Relaxed surfaces of Al2Si2O7 (C2/c)

Miller indices refer to the conventional cell with roughly a = 6.8 Å, b = 7.5 Å, c = 9.2 Å, beta = 110.5°. A slab's termination, or an adsorbate's site, needn't be the most stable one. Unless it was free, the lattice is the bulk crystal's, which may come from another functional.

A (110) slab (12 Al, 42 O and 12 Si atoms), relaxed in r2SCAN:
66
Lattice="5.1566 0 0 -2.3221 9.1172 0 0 0 27.8496" pbc="T T F"
O 3.119 1.596 7.1
O 1.762 6.302 7.116
O -1.427 8.4 7.237
O -0.342 3.871 7.317
Al 2.311 0.202 7.849
Al 1.064 4.821 7.783
Si 3.704 2.851 7.946
Si 2.621 7.429 7.921
O 2.39 3.776 8.519
O 1.397 8.3 8.793
O -1.655 6.596 9.002
O 1.704 0.9 9.289
O 4.407 2.186 9.27
O 0.698 5.332 9.512
Si 0.499 1.567 10.055
Si -0.708 5.966 10.123
Al 1.985 4.298 10.385
Al 1.257 8.399 10.745
O 3.604 4.812 10.816
O 1.143 2.795 10.939
O -0.064 0.336 10.996
O -0.241 7.27 11.026
O 2.311 7.264 11.808
O 2.565 0.323 11.904
O 1.233 4.889 12.087
Al -1.321 8.383 12.056
O 4.077 2.491 12.425
Al 0.445 3.317 12.61
Si 1.929 6.115 12.939
Si 3.024 1.462 13.014
O 1.669 2.263 13.504
O 3.328 5.566 13.555
O -1.534 8.623 13.772
O 0.993 6.717 14.078
O 3.61 0.656 14.295
O 0.112 3.959 14.346
Si 3.914 4.76 14.836
Si 5.009 0.107 14.911
Al 1.337 2.905 15.24
O 2.86 3.731 15.424
O 0.548 1.333 15.763
Al 0.78 6.956 15.794
O -0.784 5.899 15.946
O 2.304 8.076 16.042
O -0.3 8.07 16.824
O 0.638 3.427 16.911
O 1.845 5.886 16.853
O 3.334 1.411 17.034
Al 3.358 6.941 17.104
Al -0.204 1.925 17.464
Si 2.489 0.256 17.726
Si 1.282 4.655 17.795
O 1.083 0.891 18.338
O 2.531 4.037 18.58
O 0.077 5.322 18.561
O 1.114 8.744 18.848
O 3.219 7.04 19.056
O -0.609 2.447 19.33
Si 3.234 3.372 19.904
Si 1.994 7.91 19.929
Al -0.53 6.02 20
Al 0.717 1.401 20.067
O 2.123 2.351 20.532
O 0.886 6.939 20.613
O 3.819 4.627 20.75
O 2.854 9.038 20.734
